Relaxed surfaces of ZnFe2O4 (Fd-3m)

Miller indices refer to the conventional cell with roughly a = 8.4 Å. A slab's termination, or an adsorbate's site, needn't be the most stable one. Unless it was free, the lattice is the bulk crystal's, which may come from another functional.

A (100) slab with O added as an adsorbate (16 Fe, 33 O and 8 Zn atoms, net moment 2 μB), relaxed in RPBE with the first 29 atoms held:
57
Lattice="8.613 0 0 0 8.613 0 0 0 22.6831" pbc="T T F"
O 1.981 2.364 6.473
O 4.544 8.318 6.493
Zn 3.159 0.942 6.622
O 2.469 6.296 6.742
O 8.463 0.064 6.756
O 6.655 1.989 6.79
O 0.336 4.216 6.825
O 4.231 4.504 6.821
Fe 2.252 4.326 6.903
Fe 4.355 6.394 6.937
Fe 6.535 0.034 7.012
Fe 8.603 2.002 6.955
O 6.145 6.56 7.079
Zn 1.156 7.491 7.687
Zn 5.454 3.239 7.773
O 2.409 0.254 8.608
Fe 0.054 4.421 8.628
O 0.169 2.263 8.89
O 4.263 2.081 9.048
O 2.097 4.183 8.982
O 6.643 4.42 9.013
O 0.005 6.354 8.966
Fe 6.457 6.464 9.05
O 4.33 6.629 9.015
O 6.313 8.556 8.971
Fe 4.29 8.585 9.238
Fe 2.194 2.202 9.261
Zn 7.576 1.126 10.066
Zn 3.19 5.433 10.117
Fe 6.494 4.268 10.939
Fe 8.592 6.575 10.986
Fe 4.349 2.143 11.15
O 6.521 6.397 11.099
O 0.138 8.51 11.096
O 4.1 0.118 11.166
O 2.186 2.077 11.21
O 6.425 2.309 11.157
O 4.471 4.25 11.219
O 2.028 6.571 11.277
Fe 2.009 0.152 11.538
O 8.36 4.535 11.522
Zn 5.342 7.544 12.362
Zn 1.012 3.218 12.472
O 4.649 2.244 13.116
Fe 4.237 4.331 13.174
Fe 2.219 6.367 13.199
O 6.582 0.209 13.294
Fe 6.453 2.068 13.252
O 0.077 6.709 13.334
O 8.339 1.944 13.381
O 2.301 4.417 13.414
O 4.164 6.295 13.364
O 1.773 8.483 13.38
Fe 8.51 0.037 13.649
Zn 7.55 5.281 13.554
O 6.25 3.983 13.704
O 8.452 8.587 15.27

A (100) slab with Cl added as an adsorbate (1 Cl, 16 Fe, 32 O and 8 Zn atoms, net moment 1 μB), relaxed in RPBE with the first 29 atoms held:
57
Lattice="8.613 0 0 0 8.613 0 0 0 22.6831" pbc="T T F"
O 1.981 2.364 6.473
O 4.544 8.318 6.493
Zn 3.159 0.942 6.622
O 2.469 6.296 6.742
O 8.463 0.064 6.756
O 6.655 1.989 6.79
O 0.336 4.216 6.825
O 4.231 4.504 6.821
Fe 2.252 4.326 6.903
Fe 4.355 6.394 6.937
Fe 6.535 0.034 7.012
Fe 8.603 2.002 6.955
O 6.145 6.56 7.079
Zn 1.156 7.491 7.687
Zn 5.454 3.239 7.773
O 2.409 0.254 8.608
Fe 0.054 4.421 8.628
O 0.169 2.263 8.89
O 4.263 2.081 9.048
O 2.097 4.183 8.982
O 6.643 4.42 9.013
O 0.005 6.354 8.966
Fe 6.457 6.464 9.05
O 4.33 6.629 9.015
O 6.313 8.556 8.971
Fe 4.29 8.585 9.238
Fe 2.194 2.202 9.261
Zn 7.576 1.126 10.066
Zn 3.19 5.433 10.117
O 6.543 6.421 11.024
Fe 4.359 2.207 11.101
O 6.409 2.304 11.115
Fe 6.619 4.31 11.078
O 8.561 4.467 11.116
Fe 0.049 6.418 11.069
O 4.164 0.139 11.174
O 2.217 2.049 11.218
O 4.442 4.251 11.159
O 0.128 8.539 11.155
O 2.065 6.642 11.255
Fe 2.14 0.127 11.547
Zn 1.015 3.277 12.427
Zn 5.392 7.561 12.364
Fe 8.513 0.021 13.149
Fe 4.252 4.341 13.103
Fe 6.493 2.153 13.182
O 4.692 2.38 13.163
O 6.466 4.14 13.164
Fe 2.278 6.397 13.207
O 8.595 6.602 13.19
O 6.566 0.271 13.316
O 8.363 2.015 13.332
O 4.221 6.292 13.344
O 2.3 4.47 13.353
O 1.829 8.397 13.38
Zn 7.547 5.38 14.289
Cl 7.451 5.284 16.431

A (100) slab with Cl added as an adsorbate (1 Cl, 16 Fe, 32 O and 8 Zn atoms, net moment 1 μB), relaxed in RPBE with the first 29 atoms held:
57
Lattice="8.613 0 0 0 8.613 0 0 0 22.6831" pbc="T T F"
O 1.981 2.364 6.473
O 4.544 8.318 6.493
Zn 3.159 0.942 6.622
O 2.469 6.296 6.742
O 8.463 0.064 6.756
O 6.655 1.989 6.79
O 0.336 4.216 6.825
O 4.231 4.504 6.821
Fe 2.252 4.326 6.903
Fe 4.355 6.394 6.937
Fe 6.535 0.034 7.012
Fe 8.603 2.002 6.955
O 6.145 6.56 7.079
Zn 1.156 7.491 7.687
Zn 5.454 3.239 7.773
O 2.409 0.254 8.608
Fe 0.054 4.421 8.628
O 0.169 2.263 8.89
O 4.263 2.081 9.048
O 2.097 4.183 8.982
O 6.643 4.42 9.013
O 0.005 6.354 8.966
Fe 6.457 6.464 9.05
O 4.33 6.629 9.015
O 6.313 8.556 8.971
Fe 4.29 8.585 9.238
Fe 2.194 2.202 9.261
Zn 7.576 1.126 10.066
Zn 3.19 5.433 10.117
Fe 0.024 6.596 10.935
Fe 6.53 4.311 10.968
O 0.198 8.485 10.963
O 6.448 2.323 11.148
O 6.561 6.434 11.103
O 4.124 0.131 11.164
O 2.218 2.086 11.189
Fe 4.42 2.126 11.188
O 4.496 4.261 11.209
O 2.027 6.551 11.314
O 8.403 4.573 11.477
Fe 2.004 0.162 11.581
Zn 5.381 7.595 12.428
Zn 1.036 3.245 12.455
O 4.699 2.242 13.125
Fe 4.294 4.386 13.164
Fe 2.202 6.309 13.241
O 6.647 0.237 13.337
Fe 6.51 2.086 13.265
O 8.335 2.095 13.439
O 2.373 4.372 13.406
O 4.17 6.33 13.372
O 1.8 8.568 13.38
O 6.278 4.035 13.626
Zn 7.675 5.24 13.667
O 0.263 6.614 13.679
Fe 0.005 0.098 14.003
Cl 8.508 0.194 16.2

A (100) slab (16 Fe, 32 O and 8 Zn atoms), relaxed in RPBE with the first 29 atoms held:
56
Lattice="8.613 0 0 0 8.613 0 0 0 22.6831" pbc="T T F"
O 1.981 2.364 6.473
O 4.544 8.318 6.493
Zn 3.159 0.942 6.622
O 2.469 6.296 6.742
O 8.463 0.064 6.756
O 6.655 1.989 6.79
O 0.336 4.216 6.825
O 4.231 4.504 6.821
Fe 2.252 4.326 6.903
Fe 4.355 6.394 6.937
Fe 6.535 0.034 7.012
Fe 8.603 2.002 6.955
O 6.145 6.56 7.079
Zn 1.156 7.491 7.687
Zn 5.454 3.239 7.773
O 2.409 0.254 8.608
Fe 0.054 4.421 8.628
O 0.169 2.263 8.89
O 4.263 2.081 9.048
O 2.097 4.183 8.982
O 6.643 4.42 9.013
O 0.005 6.354 8.966
Fe 6.457 6.464 9.05
O 4.33 6.629 9.015
O 6.313 8.556 8.971
Fe 4.29 8.585 9.238
Fe 2.194 2.202 9.261
Zn 7.576 1.126 10.066
Zn 3.19 5.433 10.117
Fe 6.476 4.277 10.946
Fe 8.571 6.51 10.924
Fe 4.313 2.157 11.137
O 6.503 6.388 11.134
O 4.122 0.114 11.17
O 2.149 2.048 11.216
O 6.438 2.323 11.169
O 4.452 4.25 11.211
O 0.058 8.491 11.201
O 1.984 6.57 11.293
Fe 2.099 0.115 11.553
O 8.356 4.562 11.577
Zn 5.311 7.546 12.407
Zn 0.997 3.186 12.488
O 4.623 2.253 13.104
Fe 6.412 2.085 13.247
Fe 4.228 4.341 13.166
Fe 2.163 6.31 13.225
Fe 8.515 0.021 13.281
O 6.535 0.198 13.36
O 8.3 1.989 13.444
O 2.301 4.374 13.424
O 4.113 6.296 13.391
O 1.819 8.513 13.357
Zn 7.596 5.256 13.566
O 6.221 4.012 13.689
O 0.164 6.673 13.71

A (100) slab (16 Fe, 32 O and 8 Zn atoms, net moment 0.6 μB), relaxed in r2SCAN with the first 25 atoms held:
56
Lattice="5.968 0 0 0 5.968 0 0 0 29.9494" pbc="T T F"
Fe 0 0 11.345
Fe 2.984 0 11.345
O 4.478 1.366 11.427
O 4.474 4.602 11.427
Zn 1.492 2.984 12.394
O 5.842 0.002 13.361
Fe 4.476 1.492 13.443
Fe 4.476 4.476 13.443
O 3.11 5.966 13.361
O 3.11 2.986 13.524
O 5.842 2.982 13.524
Zn 1.492 0 14.491
O 4.478 1.618 15.458
Fe 0 2.984 15.54
Fe 2.984 2.984 15.54
O 4.474 4.35 15.458
O 1.49 1.618 15.621
O 1.494 4.35 15.621
Zn 4.476 0 16.588
Fe 1.492 1.492 17.637
O 0.126 2.982 17.555
O 2.858 2.986 17.555
Fe 1.492 4.476 17.637
O 0.126 0.002 17.718
O 2.858 5.966 17.718
O 4.387 1.739 7.161
O 4.402 4.226 7.151
O 1.575 1.769 7.27
Fe 3.004 2.991 7.291
Fe 5.907 2.972 7.319
O 1.601 4.191 7.264
Zn 4.425 5.962 8.078
Fe 1.504 1.458 9.218
O 0.126 2.988 9.24
Fe 1.505 4.506 9.231
O 2.842 2.978 9.292
O 0.111 5.965 9.283
O 2.868 5.953 9.336
Zn 4.478 2.984 10.337
O 1.483 1.354 11.271
O 1.485 4.61 11.275
Zn 4.477 2.98 18.642
Fe 3.013 0.006 19.669
O 1.534 1.363 19.726
O 1.476 4.632 19.748
Fe 5.924 5.946 19.715
O 4.503 1.383 19.814
O 4.423 4.581 19.793
Zn 1.517 2.986 20.856
Fe 4.475 1.651 21.742
Fe 4.511 4.365 21.736
O 3.263 0.027 21.95
O 5.835 2.99 21.937
O 5.719 0.024 21.981
O 3.143 2.998 21.966
Zn 1.508 0.041 22.149

A (100) slab (32 Fe, 64 O and 16 Zn atoms), relaxed in r2SCAN with the first 54 atoms held:
112
Lattice="5.968 0 0 0 11.936 0 0 0 30.9166" pbc="T T F"
O 0.002 0.126 12.231
O 5.966 2.858 12.231
O 0.002 6.094 12.231
O 5.966 8.826 12.231
Fe 1.492 1.492 12.313
Fe 4.476 1.492 12.313
Fe 1.492 7.46 12.313
Fe 4.476 7.46 12.313
O 2.982 0.126 12.394
O 2.986 2.858 12.394
O 2.982 6.094 12.394
O 2.986 8.826 12.394
Zn 0 4.476 13.361
Zn 0 10.444 13.361
O 1.618 1.49 14.328
O 4.35 1.494 14.328
O 1.618 7.458 14.328
O 4.35 7.462 14.328
Fe 2.984 0 14.41
Fe 2.984 2.984 14.41
Fe 2.984 5.968 14.41
Fe 2.984 8.952 14.41
O 1.618 4.478 14.491
O 4.35 4.474 14.491
O 1.618 10.446 14.491
O 4.35 10.442 14.491
Zn 0 1.492 15.458
Zn 0 7.46 15.458
O 2.986 3.11 16.426
O 2.982 5.842 16.426
O 2.986 9.078 16.426
O 2.982 11.81 16.426
Fe 1.492 4.476 16.507
Fe 4.476 4.476 16.507
Fe 1.492 10.444 16.507
Fe 4.476 10.444 16.507
O 5.966 3.11 16.588
O 0.002 5.842 16.588
O 5.966 9.078 16.588
O 0.002 11.81 16.588
Zn 2.984 1.492 17.555
Zn 2.984 7.46 17.555
O 1.366 4.478 18.523
O 4.602 4.474 18.523
O 1.366 10.446 18.523
O 4.602 10.442 18.523
Fe 0 0 18.604
Fe 0 2.984 18.604
Fe 0 5.968 18.604
Fe 0 8.952 18.604
O 1.366 1.49 18.685
O 4.602 1.494 18.685
O 1.366 7.458 18.685
O 4.602 7.462 18.685
Zn 0.002 1.491 7.767
O 0.009 3.228 8.045
O 2.982 5.807 8.047
O 2.986 9.111 8.047
O 5.959 11.69 8.044
O 2.984 3.175 8.066
O 2.984 11.743 8.066
Fe 1.578 4.553 8.232
Fe 4.39 10.366 8.231
Fe 4.365 4.536 8.254
O 0.01 5.687 8.258
O 5.958 9.231 8.258
Fe 1.603 10.383 8.254
Zn 2.984 7.459 9.045
Zn 2.984 1.491 9.06
Fe 0.004 6.025 10.146
Fe 5.964 8.894 10.146
O 1.336 1.489 10.243
O 4.632 1.494 10.243
O 1.375 4.458 10.204
O 4.602 4.45 10.196
O 1.366 10.469 10.196
O 4.593 10.462 10.203
Fe 0.002 3.036 10.278
O 1.389 7.458 10.285
O 4.579 7.462 10.285
Fe 5.966 11.884 10.278
Zn 2.982 4.485 11.303
Zn 2.986 10.435 11.303
Zn 2.985 4.447 19.613
Zn 2.983 10.474 19.613
O 0.013 0.107 20.61
O 5.955 2.878 20.61
Fe 1.512 7.449 20.643
Fe 4.456 7.472 20.643
O 2.994 0.114 20.713
O 2.974 2.871 20.713
O 2.969 6.101 20.737
O 5.962 6.12 20.702
O 0.005 8.8 20.702
O 2.998 8.819 20.737
Fe 1.462 1.501 20.766
Fe 4.506 1.484 20.766
Zn 0.017 4.37 21.893
Zn 5.95 10.55 21.893
O 1.719 1.485 22.673
O 4.248 1.5 22.673
Fe 3.013 2.997 22.675
Fe 2.994 5.79 22.679
Fe 2.973 9.13 22.679
Fe 2.954 11.924 22.675
O 1.75 7.47 22.839
O 4.215 7.451 22.84
O 1.68 4.468 22.882
O 4.313 4.464 22.872
O 1.654 10.456 22.872
O 4.287 10.452 22.882
Zn 5.967 7.46 23.106

A (210) slab (48 Fe, 96 O and 24 Zn atoms), relaxed in r2SCAN:
168
Lattice="10.2947 0 0 3.3752 15.3966 0 0 0 25.6815" pbc="T T F"
O 9.979 2.649 7.072
O 3.616 6.031 7.068
O 8.77 6.078 7.112
O 5.063 2.636 7.313
Fe 4.28 4.45 7.355
Fe 9.578 4.357 7.374
Zn 7.129 6.36 7.979
O 12.758 12.281 8.044
O 7.582 12.906 7.974
O 7.695 1.333 8.079
O 11.059 5.196 8.137
O 4.213 9.054 8.1
O 2.686 0.824 8.191
O 5.967 4.884 8.242
Fe 10.171 6.912 8.226
Fe 6.726 2.949 8.266
O 9.491 8.699 8.336
Zn 3.07 13.92 8.323
Fe 6.898 14.477 8.291
Fe 3.477 10.737 8.421
Zn 3.344 7.282 8.475
Fe 9.454 1.917 8.644
Fe 4.136 1.909 8.838
O 8.437 3.802 8.915
Zn 10.235 15.331 8.978
O 10.246 0.115 9.068
O 3.478 3.821 9.062
O 6.726 7.822 9.139
O 11.81 7.758 9.11
Fe 5.744 9.593 9.148
O 5.075 11.395 9.084
O 4.997 0.066 9.161
O 10.242 11.39 9.19
Fe 10.906 9.604 9.256
Zn 8.38 11.937 9.391
Zn 1.631 4.234 9.547
Fe 1.697 0.799 9.907
O 0.692 2.529 9.941
O 2.336 10.362 9.924
O 5.824 2.719 9.951
O 9.373 6.644 10.031
Fe 8.432 8.498 9.977
O 7.481 10.244 10.014
Fe 11.755 12.206 9.956
O 5.95 14.315 10.021
Fe 5.04 4.556 10.065
O 4.261 6.449 10.134
O 11.158 14.104 10.07
Zn 8.48 4.947 10.502
Zn 5.034 12.683 10.55
O 3.338 1.436 10.802
O 8.628 1.442 10.886
O 5.136 9.157 10.949
O 3.136 13.092 10.922
O 6.626 5.407 11.008
Fe 5.884 7.267 10.968
Fe 11.058 7.281 10.991
O 10.146 9.081 10.954
Fe 12.742 15.039 11.032
Fe 7.585 15.054 11.004
O 1.615 5.46 11.101
O 8.441 13.162 11.066
Zn 6.815 1.897 11.453
Zn 3.282 9.553 11.487
O 0.733 0.412 11.699
Fe 10.2 2.314 11.76
O 7.521 8.122 11.772
O 5.887 0.22 11.942
O 4.255 4.335 11.897
Fe 3.323 6.14 11.889
Fe 6.752 9.979 11.879
O 11.097 12.02 11.891
Fe 10.132 13.775 11.88
O 9.413 4.127 11.999
O 2.374 7.921 11.998
O 5.952 11.828 12.04
Zn 3.338 2.645 12.368
Zn 10.176 10.36 12.451
O 5.041 6.793 12.733
O 11.88 14.479 12.724
O 1.475 3.082 12.822
Fe 5.917 4.969 12.832
Fe 11.049 4.973 12.839
O 10.341 6.859 12.846
Fe 7.594 12.664 12.835
Fe 12.744 12.67 12.837
O 6.875 14.571 12.807
O 8.305 10.775 12.86
O 6.771 3.145 12.951
O 3.31 10.845 12.969
Zn 5.002 14.971 13.229
Zn 8.479 7.298 13.31
O 9.233 13.511 13.639
O 9.434 2.012 13.682
O 2.402 5.818 13.686
O 5.927 9.723 13.737
Fe 8.494 3.783 13.792
O 7.562 5.606 13.799
Fe 5.048 11.542 13.797
O 4.083 13.316 13.799
Fe 8.424 15.36 13.792
O 4.302 1.812 13.899
Fe 11.918 7.642 13.917
O 11.077 9.512 13.967
Zn 8.53 0.371 14.213
Zn 5.003 8.048 14.23
O 10.205 4.46 14.591
O 6.742 12.171 14.622
O 6.671 0.783 14.733
O 1.663 0.851 14.722
Fe 0.755 2.643 14.681
Fe 5.924 2.669 14.715
O 5.192 4.539 14.677
Fe 2.431 10.309 14.659
Fe 7.616 10.292 14.688
O 3.177 8.499 14.797
O 12.052 12.236 14.754
O 8.463 8.499 14.87
Zn 10.163 12.665 15.13
Zn 3.342 4.986 15.159
O 7.563 3.47 15.535
O 2.431 3.301 15.643
Fe 6.777 5.364 15.602
O 4.047 11.235 15.616
Fe 3.365 1.456 15.722
O 5.991 7.224 15.734
O 11.109 7.412 15.745
O 9.23 11.024 15.654
Fe 3.457 13.14 15.727
O 7.703 15.095 15.68
Fe 10.113 9.137 15.803
O 12.83 14.951 15.754
Zn 10.162 5.713 16.115
Zn 6.806 13.399 16.266
Fe 0.943 0.343 16.447
Fe 6.041 0.35 16.525
O 5.089 2.125 16.539
O 6.82 9.87 16.516
O 4.933 13.969 16.505
O 10.317 2.154 16.579
O 8.328 6.121 16.611
O 11.863 9.822 16.606
O 10.125 13.927 16.61
Zn 4.955 10.005 16.715
O 3.392 6.135 16.767
Fe 7.673 8.022 16.827
Fe 2.368 8.009 17.013
Zn 8.462 2.632 17.211
O 2.359 1.25 17.34
Fe 11.724 14.578 17.295
Fe 1.618 3.07 17.435
O 5.846 5.042 17.444
Fe 5.072 6.963 17.402
Fe 8.276 10.861 17.374
Zn 12.146 11.41 17.354
O 11.032 4.743 17.534
O 9.127 9.099 17.471
O 7.595 0.869 17.576
O 4.125 8.612 17.611
Zn 4.689 3.573 17.718
O 7.576 12.42 17.695
O 12.752 13.041 17.66
Fe 7.544 5.49 18.345
Fe 2.231 5.568 18.267
O 6.752 7.272 18.375
O 3.038 3.853 18.569
O 8.214 3.901 18.602
O 1.831 7.268 18.584
